Relaxed point defects in Ti4C3N (Pm-3m)

Each is one defect in a periodic cell, named by the atoms that it adds and removes. Nearby atoms may have rearranged, and its site needn't be the most stable one. Unless it was free, the lattice is the bulk crystal's, which may come from another functional.

One interstitial He atom (C24HeN8Ti32), relaxed in r2SCAN with the lattice free:
65
Lattice="8.6327 -0.0103 -0.0066 -0.0103 8.6327 0.0066 8.6159 8.629 8.6272" pbc="T T T"
Ti 0.006 0.007 0.002
C 8.631 2.166 -0.003
C 2.146 4.324 0.004
Ti 4.315 4.317 0.002
C 6.471 4.322 0.003
Ti 8.619 4.326 -0.003
C 8.623 6.474 0.003
He 3.108 9.837 1.304
Ti 4.397 2.211 2.203
N 6.454 2.172 2.167
Ti 8.63 2.185 2.179
C 4.317 4.319 2.171
Ti 6.473 4.339 2.163
C 8.607 4.338 2.168
Ti 10.76 4.315 2.179
Ti 4.326 6.481 2.172
N 6.471 6.473 2.165
Ti 8.606 6.472 2.163
N 10.773 6.49 2.167
Ti 10.734 8.548 2.203
C 4.377 8.568 2.197
Ti 6.464 8.619 2.172
C 8.626 8.628 2.171
N 10.636 2.309 2.284
C 6.465 4.329 4.327
Ti 8.609 4.336 4.333
C 10.774 4.335 4.331
Ti 12.945 4.321 4.32
Ti 6.466 6.479 4.332
C 8.615 6.48 4.327
Ti 10.778 6.471 4.333
C 12.94 6.469 4.32
Ti 4.31 8.635 4.316
C 6.466 8.637 4.326
Ti 8.614 8.632 4.326
C 10.771 8.63 4.315
C 4.305 10.807 4.321
Ti 6.464 10.799 4.34
C 8.6 10.804 4.338
Ti 10.753 10.814 4.309
Ti 8.615 6.48 6.475
N 10.777 6.475 6.471
Ti 12.944 6.466 6.464
N 15.098 6.47 6.468
Ti 6.468 8.634 6.47
C 8.617 8.638 6.475
Ti 10.77 8.624 6.473
C 12.941 8.626 6.466
Ti 8.601 10.799 6.473
N 10.766 10.802 6.491
Ti 12.943 10.797 6.473
N 15.092 10.79 6.471
C 8.606 12.961 6.481
Ti 10.768 12.967 6.473
C 12.929 12.951 6.475
Ti 15.087 12.953 6.475
C 10.758 8.597 8.588
Ti 12.982 8.585 8.58
C 15.101 8.625 8.621
Ti 10.725 10.842 8.557
C 12.97 10.809 8.588
Ti 15.086 10.795 8.616
Ti 10.762 15.114 8.623
C 12.932 15.099 8.628
Ti 15.092 15.098 8.623

One N vacancy (C27N8Ti36), relaxed in r2SCAN:
71
Lattice="0 -4.3011 -8.6023 -8.6023 0 4.3011 -4.3011 8.6023 0" pbc="T T T"
Ti -4.274 -2.147 -6.458
N -2.139 -2.15 -6.452
C -4.298 0.002 -6.452
Ti -2.157 0.027 -6.455
Ti -4.313 2.144 -6.457
N -6.453 2.152 -6.45
C -8.597 4.3 -6.452
Ti -6.456 4.283 -6.453
C -4.295 4.31 -6.453
Ti -6.447 -2.149 -4.427
Ti -8.596 -4.291 -4.294
C -4.308 -2.151 -4.293
Ti -2.151 -2.151 -4.301
C -8.594 -2.149 -4.295
Ti -8.592 -0.007 -4.295
C -6.45 -0.007 -4.293
Ti -4.308 -0.006 -4.291
C -2.151 0.005 -4.3
Ti -10.756 2.144 -4.329
C -8.602 2.15 -4.306
Ti -2.151 2.146 -4.283
Ti -6.451 2.155 -4.32
C -4.301 2.151 -4.301
C -10.753 4.309 -4.294
Ti -8.609 4.308 -4.295
C -6.451 4.296 -4.302
Ti -4.294 4.307 -4.312
Ti -8.729 -2.146 -2.152
C -8.594 -0.007 -2.151
N -2.149 2.149 -2.152
N -10.753 2.163 -2.151
Ti -8.602 2.151 -2.151
Ti -10.754 4.175 -2.155
C -8.61 4.308 -2.151
N -6.464 6.451 -2.151
C -4.308 -0.008 -2.149
Ti -2.146 0.018 -2.15
Ti -6.451 0.126 -2.146
N -6.452 2.139 -2.15
Ti -4.289 2.157 -2.145
Ti -6.445 4.274 -2.147
C -4.305 4.3 -2.15
Ti -8.476 6.447 -2.149
Ti -4.329 6.448 -2.144
C -8.595 -2.151 -0.008
Ti -8.596 -0.006 -0.006
C -6.452 -0.008 -0.007
Ti -4.307 -0.011 -0.007
C -2.151 0 0
C -8.603 2.151 0.005
Ti -6.448 2.157 0.027
C -4.3 2.151 0.003
Ti -2.157 2.156 -0.012
C -10.754 4.308 -0.008
Ti -8.613 4.308 -0.006
C -6.451 4.298 0.002
Ti -4.301 4.301 0
Ti -6.445 6.446 0.012
C -8.611 6.45 -0.007
C -4.303 6.451 -0.003
Ti -10.758 6.451 0.126
Ti -8.621 2.151 2.146
Ti -6.446 4.313 2.144
N -10.754 6.452 2.139
C -8.607 0.001 2.151
Ti -6.452 0 2.151
N -6.451 2.15 2.163
Ti -10.758 4.289 2.157
C -8.602 4.301 2.151
Ti -8.584 6.451 2.155
C -10.754 4.305 4.3
